Relaxed structures: amorphous Zr51N40Ni9

A learned potential made each cell by melting and quenching, and DFT then relaxed it at 0 K.

A cell of the glass, with its volume free (40 N, 9 Ni and 51 Zr atoms), relaxed in r2SCAN:
100
Lattice="11.3659 0 0 0 11.3659 0 0 0 11.3659" pbc="T T T"
N 11.304 2.106 0.017
N 1.936 7.79 0.287
Zr 9.947 5.354 0.355
Zr 2.723 9.794 0.504
N 8.201 3.889 0.655
N 4.728 8.922 0.847
Zr 6.617 2.288 0.894
N 4.985 5.893 0.891
Zr 11.167 8.608 0.916
N 4.995 0.86 0.966
Zr 9.559 2.175 1.183
Zr 1.146 3.11 1.414
N 3.134 3.894 1.407
Zr 6.364 7.673 1.533
Zr 8.646 10.442 1.509
Zr 1.796 6.028 1.568
Ni 9.02 7.267 1.716
N 10.654 10.162 2.274
Zr 5.086 10.529 2.263
N 8.258 0.973 2.607
Zr 4.047 2.164 2.574
N 5.999 3.376 2.632
N 2.899 10.308 2.628
Zr 7.806 4.753 2.711
Zr 0.983 0.057 2.821
Zr 4.633 5.144 2.809
N 11.295 2.033 2.873
N 6.951 9.438 2.857
Ni 10.464 3.853 2.961
N 0.825 4.74 3.089
N 3.067 6.664 3.159
N 6.364 6.163 3.688
N 5.311 0.716 3.781
Zr 10.557 6.226 3.774
Zr 2.653 8.645 3.922
Zr 9.586 1.627 4.202
Zr 7.665 7.831 4.248
N 3.422 3.777 4.274
Zr 10.525 9.417 4.271
Zr 6.623 2.392 4.534
Zr 1.396 2.64 4.518
Zr 7.042 10.821 4.567
Zr 2.184 5.534 4.762
N 10.809 0.046 4.86
Ni 9.06 4.089 4.908
Zr 3.934 0.066 5.265
N 8.992 6.149 5.325
N 8.551 9.47 5.445
N 0.361 6.295 5.548
N 7.984 1.11 5.734
Zr 7.028 5.331 5.925
N 3.213 6.979 5.952
N 2.469 1.533 6.121
Zr 4.786 8.38 6.08
N 2.769 9.682 6.139
Zr 4.031 3.128 6.168
N 5.644 10.5 6.204
Zr 1.078 11.12 6.163
N 6.243 3.258 6.505
N 6.881 7.582 6.466
Zr 1.24 7.905 6.559
N 11.024 9.284 6.609
Zr 9.44 11.044 6.689
Zr 9.173 7.826 6.84
Ni 11.279 2.638 6.856
Zr 10.604 5.122 6.853
Zr 6.275 0.996 7.318
Zr 8.671 2.755 7.337
Zr 6.958 9.554 7.661
Ni 1.62 4.348 7.843
Zr 3.527 6.122 7.943
Zr 2.286 1.971 8.236
N 3.624 3.946 8.205
N 4.769 8.36 8.381
N 8.922 9.596 8.396
Zr 3.088 9.726 8.402
Ni 11.307 0.685 8.45
Zr 6.421 6.836 8.542
Zr 5.765 3.8 8.576
N 1.761 8.182 8.639
Ni 8.36 5.08 8.674
Zr 11.062 9.384 8.853
Ni 10.05 6.512 9.18
N 6.329 11.267 9.174
Zr 8.483 0.096 9.75
Zr 11.184 3.322 9.725
Zr 1.078 6.492 9.841
Ni 8.539 3.113 10.126
Zr 4.678 1.104 10.236
N 3.69 10.602 10.196
Zr 8.55 8.256 10.315
Zr 5.704 9.556 10.363
N 5.497 3.277 10.719
Zr 3.453 4.192 10.688
N 6.457 7.427 10.668
Zr 0.123 0.166 10.935
Zr 4.086 7.192 10.928
N 9.982 9.9 10.9
Zr 6.698 5.217 11.106
N 0.783 4.817 11.27

A cell of the glass, with its volume free (40 N, 9 Ni and 51 Zr atoms), relaxed in r2SCAN:
100
Lattice="11.2928 0 0 0 11.2928 0 0 0 11.2928" pbc="T T T"
Zr 2.874 10.686 0.061
N 6.699 1.03 0.169
N 0.071 1.796 0.327
Zr 0.509 8.643 0.41
Zr 2.22 2.37 0.649
Zr 1.831 5.386 0.574
Zr 5.894 10.062 0.692
N 10.269 10.235 0.695
Zr 9.977 6.027 0.916
N 5.744 3.611 1.003
Zr 3.672 7.756 1.028
Zr 8.383 0.534 1.581
Zr 5.041 1.615 1.621
N 2.152 9.374 1.719
N 7.733 9.441 1.69
Zr 0.666 0.04 1.826
Zr 6.735 7.225 1.764
Zr 10.815 3.134 1.938
N 2.882 0.74 1.967
N 10.857 7.568 2.145
N 1.742 3.753 2.23
Zr 7.484 4.045 2.296
Zr 4.156 4.445 2.406
N 5.184 8.706 2.499
Zr 9.625 9.371 2.639
N 9.574 4.954 2.719
N 2.785 6.318 2.675
N 8.814 2.314 2.932
N 6.095 5.577 3.152
Zr 1.51 7.934 3.241
Zr 3.715 10.246 3.151
Zr 2.124 1.988 3.724
N 8.563 11.032 3.811
Zr 6.945 9.528 3.909
Zr 10.295 1.026 4.032
Zr 9.925 6.686 3.993
Zr 4.622 7.005 4.006
Zr 1.28 4.891 4.147
N 0.127 2.965 4.327
Zr 7.063 1.388 4.509
Zr 9.438 3.831 4.622
N 8.818 8.41 4.596
N 3.14 8.633 4.716
N 0.493 6.909 4.951
N 5.701 10.863 5.005
Zr 6.393 4.512 5.189
N 6.118 7.859 5.32
N 4.486 5.528 5.539
N 5.377 2.698 5.705
N 8.918 5.664 5.739
Zr 10.013 9.838 5.778
Zr 4.273 0.868 5.943
N 8.134 2.732 5.934
N 10.733 0.626 6.064
Zr 3.427 3.765 6.053
N 2.33 1.811 6.159
Zr 4.767 9.192 6.177
Zr 1.837 7.819 6.265
N 1.518 4.773 6.388
Zr 7.914 7.451 6.367
Zr 0.471 2.8 6.598
N 0.551 9.354 6.661
Zr 10.926 5.862 6.835
Ni 6.855 10.926 6.802
Zr 8.95 1.2 7.147
Zr 1.31 11.281 7.1
N 6.665 4.925 7.298
N 3.358 10.687 7.276
Zr 4.903 6.117 7.507
Zr 8.636 4.122 7.606
Zr 5.883 2.85 7.89
Ni 8.821 9.806 8.099
N 4.021 4.064 8.178
N 1.035 7.003 8.198
N 4.778 8.225 8.161
Ni 6.737 9.004 8.43
Zr 2.108 5.138 8.536
N 0.695 1.485 8.576
Zr 11.014 8.653 8.556
Zr 2.863 2.113 8.847
N 7.964 2.253 8.823
Ni 8.621 7.246 8.932
Zr 4.679 10.472 8.868
Ni 6.87 5.338 9.151
Zr 2.714 8.04 9.373
Zr 7.441 0.303 9.562
Ni 9.393 5.124 9.748
N 1.246 9.709 9.78
Zr 11.291 3.295 9.865
Ni 0.037 6.41 9.888
Zr 5.737 7.509 10.118
Zr 11.212 0.132 10.224
Ni 4.933 1.237 10.34
N 2.171 3.721 10.258
N 3.524 6.328 10.314
Zr 4.482 4.357 10.562
Zr 7.343 3.149 10.747
N 4.281 9.166 10.675
Zr 8.634 9.003 10.913
Ni 7.742 6.133 11.09

A cell of the glass, with its volume free (40 N, 9 Ni and 51 Zr atoms), relaxed in r2SCAN:
100
Lattice="11.4235 0 0 0 11.4235 0 0 0 11.4235" pbc="T T T"
Zr 9.222 8.761 0.049
N 9.658 10.953 0.099
N 1.124 0.287 0.311
N 9.3 2.836 0.321
Zr 4.438 4.108 0.267
Zr 0.478 7.586 0.322
Zr 3.317 7.036 0.523
Zr 2.677 10.108 0.609
Zr 7.221 2.852 0.941
Zr 2.107 2.148 1.239
N 6.32 4.775 1.153
N 0.546 3.658 1.279
N 8.176 7.025 1.511
Zr 9.986 5.795 1.601
Zr 8.056 0.048 1.7
Zr 11.173 10.83 1.891
N 3.477 3.588 2.071
Ni 4.781 1.926 2.218
Zr 10.29 2.652 2.324
Zr 1.787 5.068 2.454
N 0.213 6.762 2.543
N 3.281 6.943 2.622
N 3.142 9.853 2.567
N 6.764 1.773 2.7
N 6.667 10.179 2.807
N 9.797 0.623 2.929
Zr 7.02 5.58 2.939
Zr 8.064 8.543 2.95
Zr 4.908 8.951 3.106
Zr 1.634 8.322 3.243
Zr 2.653 0.065 3.711
N 0.748 10.331 3.813
Ni 9.259 4.391 3.871
N 6.279 7.408 3.951
Zr 5.9 0.34 4.074
Zr 3.886 3.093 4.226
N 5.653 4.457 4.348
Zr 4.281 6.132 4.286
Zr 7.302 2.946 4.495
N 2.422 4.783 4.506
N 9.357 8.112 4.484
Zr 10.852 6.459 4.65
Zr 10.988 0.355 4.82
Zr 0.687 3.412 5.127
N 4.131 1.189 5.305
N 0.806 7.85 5.36
N 7.219 1.038 5.605
Zr 7.826 7.11 5.604
Ni 4.218 10.624 5.637
Zr 1.79 9.617 6.08
Zr 10.29 8.979 6.198
N 9.551 10.976 6.269
N 0.019 5.005 6.427
Zr 5.02 8.315 6.37
N 11.411 1.665 6.498
Zr 5.895 4.719 6.595
Zr 2.256 5.486 6.552
N 4.322 6.282 6.55
Zr 2.351 1.22 6.651
Zr 9.183 4.752 6.836
N 7.093 8.578 6.846
Zr 7.399 10.646 6.808
Zr 9.036 1.671 6.916
N 2.179 3.384 6.852
N 9.599 6.956 6.866
Zr 5.633 1.773 7.021
N 7.536 3.281 7.078
N 1.971 10.731 7.998
Zr 11.202 11.223 8.036
Zr 0.181 3.162 8.058
Zr 11.285 6.501 8.16
Zr 4.246 10.709 8.16
N 3.827 1.415 8.277
N 4.45 8.591 8.542
N 6.305 0.096 8.598
Zr 8.273 7.883 8.57
Ni 7.249 5.658 8.688
Zr 3.244 3.421 8.792
Zr 4.569 6.438 8.857
N 9.604 1.459 8.983
N 10.383 4.731 9.11
Ni 10.689 8.815 9.106
Zr 1.981 8.799 9.217
Ni 5.903 3.813 9.401
Ni 2.169 5.962 9.39
Zr 8.657 3.469 9.583
Zr 2.182 0.762 9.827
Zr 8.108 11.263 9.832
Ni 9.555 6.139 10.173
Zr 5.265 1.239 10.308
N 7.496 9.106 10.264
Zr 5.38 9.065 10.43
N 3.943 10.789 10.425
Ni 0.206 10.251 10.73
N 3.252 2.412 10.842
Zr 0.486 4.613 10.757
Zr 10.675 1.362 10.874
N 5.158 7.043 10.924
Zr 7.045 6.236 11.232
N 6.994 0.808 11.383

A cell of the glass, with its volume free (40 N, 9 Ni and 51 Zr atoms), relaxed in r2SCAN:
100
Lattice="11.416 0 0 0 11.416 0 0 0 11.416" pbc="T T T"
N 6.947 2.286 0.005
Zr 3.008 3.727 0.14
Zr 0.297 8.999 0.378
N 10.468 4.46 0.46
N 7.614 5.473 0.487
Zr 5.09 1.121 0.7
N 1.244 2.256 0.745
Zr 3.742 6.97 0.692
Zr 11.024 0.488 0.842
Zr 0.688 6.003 0.824
Zr 5.961 4.177 1.21
N 2.566 5.331 1.437
N 1.97 8.09 1.371
Zr 6.64 7.263 1.619
Zr 3.202 10.007 1.561
N 4.891 8.66 1.729
N 4.166 2.965 1.888
Zr 9.008 9.544 1.921
Zr 9.213 5.632 2.015
Zr 11.151 3.182 2.144
N 11.145 9.858 2.21
Zr 8.074 1.374 2.258
Zr 2.507 1.631 2.572
N 8.51 7.625 2.601
N 11.191 6.346 2.674
N 4.313 0.268 2.755
N 10.211 1.471 2.845
Zr 6.024 10.306 2.81
Zr 3.157 4.691 3.339
Zr 0.845 8.02 3.33
N 8.11 10.798 3.254
Ni 5.708 5.605 3.36
Zr 5.425 2.222 3.56
N 1.387 3.402 3.573
N 9.581 4.275 3.632
Zr 4.155 7.714 3.838
Zr 11.296 11.262 3.804
N 2.085 6.464 4.142
N 7.509 2.112 4.253
Zr 0.193 5.039 4.42
N 1.831 0.342 4.49
Zr 7.568 4.404 4.624
Zr 7.701 7.54 4.579
Zr 9.633 2.419 4.835
Zr 3.911 11.339 4.979
Ni 10.709 9.05 5.148
Ni 5.991 9.604 5.345
Zr 8.348 10.537 5.426
Zr 1.446 2.24 5.495
Ni 4.187 2.695 5.641
N 4.006 7.006 5.806
N 11.165 3.524 6.018
N 8.929 8.562 6.004
N 7.468 6.026 6.126
Zr 1.922 6.865 6.238
Ni 10.457 0.197 6.416
Zr 6.759 1.905 6.372
Zr 1.438 10.468 6.425
Zr 5.239 5.606 6.486
N 8.406 3.185 6.579
Zr 4.387 8.674 6.907
Ni 3.198 4.171 7.087
N 3.586 10.766 7.312
Zr 10.581 8.332 7.468
Zr 7.368 8.042 7.613
Zr 0.781 4.33 7.67
Zr 8.498 4.97 7.734
N 0.38 6.497 7.753
Zr 9.833 2.111 7.933
Zr 3.488 1.5 8.024
Ni 0.979 1.428 8.184
N 5.69 1.519 8.162
N 5.51 6.903 8.216
N 0.805 9.492 8.176
Ni 8.644 10.785 8.154
Zr 5.855 10.872 8.204
N 8.963 7.029 8.708
N 10.169 4.136 8.906
N 7.298 4.356 9.231
Zr 3.29 5.725 9.232
Zr 2.646 9.806 9.19
Zr 11.103 10.999 9.302
Ni 4.446 8.032 9.444
N 7.373 9.885 9.371
Zr 10.747 6.098 9.535
Zr 5.713 2.97 9.657
N 1.512 4.827 10.046
Zr 6.38 6.092 10.111
Zr 8.948 8.619 10.227
N 9.865 1.633 10.292
N 3.92 2.068 10.31
Zr 0.128 3.081 10.415
Zr 8.196 0.347 10.635
N 4.717 4.892 10.767
N 1.308 10.485 10.836
Zr 2.305 0.881 10.87
Zr 8.595 3.689 10.885
Zr 5.815 9.395 11.027
N 10.624 7.343 11.221
N 9.832 10.29 11.21

A cell of the glass, with its volume free (40 N, 9 Ni and 51 Zr atoms), relaxed in r2SCAN:
100
Lattice="11.4204 0 0 0 11.4204 0 0 0 11.4204" pbc="T T T"
Zr 5.649 1.943 0.007
N 6.941 9.841 0.035
Ni 10.429 8.868 0.135
Zr 1.676 8.994 0.199
Zr 9.565 6.327 0.29
N 9.049 1.071 0.541
Zr 8.829 3.209 0.551
N 10.67 4.424 0.574
N 0.885 1.543 0.656
N 2.751 5.102 0.724
Zr 1.135 3.626 0.946
Zr 4.748 9.624 1.021
N 6.67 3.541 1.07
Zr 10.967 0.089 1.235
Zr 2.672 0.452 1.334
N 5.697 6.258 1.272
Zr 7.359 8.075 1.376
Zr 7.805 11.074 1.525
N 3.235 8.065 1.747
Zr 4.507 4.265 1.758
Ni 5.418 0.546 2.131
N 8.986 6.826 2.345
N 1.175 10.441 2.272
Zr 7.276 5.25 2.481
Zr 1.925 6.367 2.473
Zr 10.885 8.474 2.547
Ni 3.668 2.316 2.709
N 0.797 4.529 2.893
N 4.129 10.884 2.942
N 8.068 9.545 3.047
Zr 6.817 2.381 3.112
N 8.692 3.684 3.144
Zr 10.27 5.181 3.078
Zr 4.903 7.087 3.164
N 10.272 0.497 3.263
Zr 2.738 9.343 3.474
N 3.396 5.524 3.769
Zr 5.966 9.858 3.87
N 1.211 7.69 4.096
Zr 0.704 0.17 4.325
Zr 9.858 2.298 4.306
Zr 1.897 3.619 4.332
Zr 8.34 7.588 4.319
N 6.494 6.031 4.377
Zr 9.178 10.581 4.598
Zr 4.282 1.061 4.698
Zr 4.969 4.34 4.686
N 4.345 8.448 4.903
N 6.05 2.551 5.123
N 0.422 2.245 5.292
N 9.544 5.944 5.278
Zr 7.808 4.478 5.407
Zr 0.061 8.619 5.626
Zr 2.663 6.818 5.693
N 9.243 8.701 5.966
N 11.154 10.775 6.005
N 1.568 4.984 6.078
Zr 5.857 7.143 6.103
Zr 7.325 1.315 6.267
Ni 2.116 1.508 6.309
Zr 10.874 4.654 6.287
N 9.143 3.031 6.401
Ni 7.343 9.268 6.443
Zr 4.883 10.084 6.515
Zr 10.72 1.563 7.137
N 1.641 8.253 7.229
Zr 8.941 6.885 7.253
N 7.31 5.453 7.44
N 4.229 6.751 7.382
Zr 1.976 3.595 7.633
Zr 9.746 10.06 7.629
Zr 1.525 10.594 7.568
Zr 5.256 4.92 8.03
Zr 4.182 1.319 8.105
N 10.651 5.848 8.104
Ni 7.336 10.923 8.13
N 3.868 3.426 8.309
N 3.75 10.442 8.312
Zr 8.275 3.583 8.438
N 11.146 0.056 8.615
Zr 3.386 8.208 8.677
Zr 0.311 7.653 8.908
Ni 6.644 1.704 9.034
N 10.124 2.432 9.264
Zr 10.87 4.323 9.685
Zr 5.62 10.454 9.77
Zr 9.13 0.701 9.889
Zr 0.9 1.403 9.916
N 1.408 3.551 9.946
N 4.8 5.546 9.945
Ni 11.365 10.239 9.981
N 2.004 7.435 10.124
Zr 8.447 8.905 10.13
Ni 2.867 11.042 10.09
N 8.692 4.614 10.3
Zr 3.463 3.915 10.356
N 4.482 8.725 10.494
N 7.799 7.126 10.806
Zr 6.727 5.283 10.899
Zr 3.938 6.842 11.416

A cell of the glass, with its volume free (40 N, 9 Ni and 51 Zr atoms), relaxed in r2SCAN:
100
Lattice="11.3414 0 0 0 11.3414 0 0 0 11.3414" pbc="T T T"
Zr 6.525 4.427 0.027
N 5.204 6.175 0.016
N 0.832 8.016 0.211
Zr 9.099 5.599 0.336
Zr 3.525 7.625 0.261
Zr 6.797 7.814 0.462
Zr 7.616 11.272 0.565
N 11.086 5.169 0.741
N 0.004 2.222 1.135
N 2.675 5.824 1.057
N 8.271 3.885 1.195
N 10.994 10.564 1.342
N 9.219 7.502 1.363
Zr 4.57 10.544 1.381
N 2.667 0.38 1.52
N 5.762 1.109 1.469
Zr 1.589 9.647 1.514
Zr 1.406 4.132 1.775
Zr 11.297 6.927 1.993
Zr 4.638 5.469 2.17
Zr 3.889 2.082 2.311
N 3.49 8.829 2.31
N 8.603 0.585 2.396
Zr 9.242 2.602 2.532
Zr 0.925 0.98 2.596
Ni 5.119 7.941 2.6
Ni 7.301 4.631 2.699
Zr 9.759 10.234 2.999
Zr 8.221 7.087 3.173
Ni 6.885 9.377 3.239
N 0.659 8.588 3.298
Zr 6.69 0.861 3.416
N 1.086 5.566 3.364
N 2.055 2.465 3.74
Zr 2.493 7.351 3.652
N 7.529 2.865 3.849
N 10.338 3.235 4.226
Ni 6.079 6.351 4.163
N 11.082 0.285 4.268
Ni 10.442 7.878 4.418
Zr 4.53 9.886 4.602
Zr 2.562 4.389 4.706
Zr 5.816 3.661 4.878
Zr 10.874 5.146 4.872
N 6.688 10.529 4.887
Zr 0.902 9.788 5.084
Zr 3.547 1.54 5.373
Zr 0.527 2.119 5.384
N 3.075 8.292 5.449
N 9.883 9.439 5.36
Zr 8.691 2.95 5.731
Zr 7.604 8.735 5.758
Zr 9.611 0.082 5.895
Zr 4.55 6.568 6.045
N 3.972 3.809 6.102
Ni 9.295 6.792 6.097
N 0.927 4.514 6.397
N 9.259 4.841 6.375
N 4.287 10.992 6.439
Zr 6.353 0.553 6.676
Zr 1.535 6.842 6.839
N 6.814 3.293 6.897
Zr 7.275 5.535 6.865
N 1.959 1.584 6.988
N 1.173 9.155 7.133
N 6.137 7.594 7.186
N 8.509 1.19 7.337
Zr 10.417 8.69 7.44
Zr 3.398 9.244 7.406
Zr 5.002 3.65 7.913
Zr 0.583 0.221 8.113
Zr 3.683 0.817 8.233
Zr 10.258 5.4 8.186
Zr 1.702 3.37 8.269
N 0.222 7.064 8.709
Zr 7.74 8.025 8.729
N 5.942 0.785 8.83
Ni 3.013 6.575 8.76
Zr 7.937 2.572 8.932
N 2.37 10.632 8.859
Zr 8.672 10.883 8.864
Zr 5.314 6.623 9.158
N 3.616 2.613 9.397
Ni 7.772 5.556 9.421
N 0.437 1.775 9.494
Zr 1.258 8.911 9.523
N 10.756 10.167 9.493
N 9.163 4.215 9.667
Zr 5.754 10.093 9.777
N 8.696 1.112 10.43
Ni 3.375 10.38 10.414
Zr 1.038 6.023 10.479
N 7.81 9.464 10.503
Zr 10.876 3.387 10.645
Zr 5.3 1.706 10.734
N 1.631 3.843 10.68
Zr 3.639 4.415 10.801
Zr 10.667 0.51 11.042
Zr 2.211 1.647 11.012
Zr 9.933 8.961 11.189
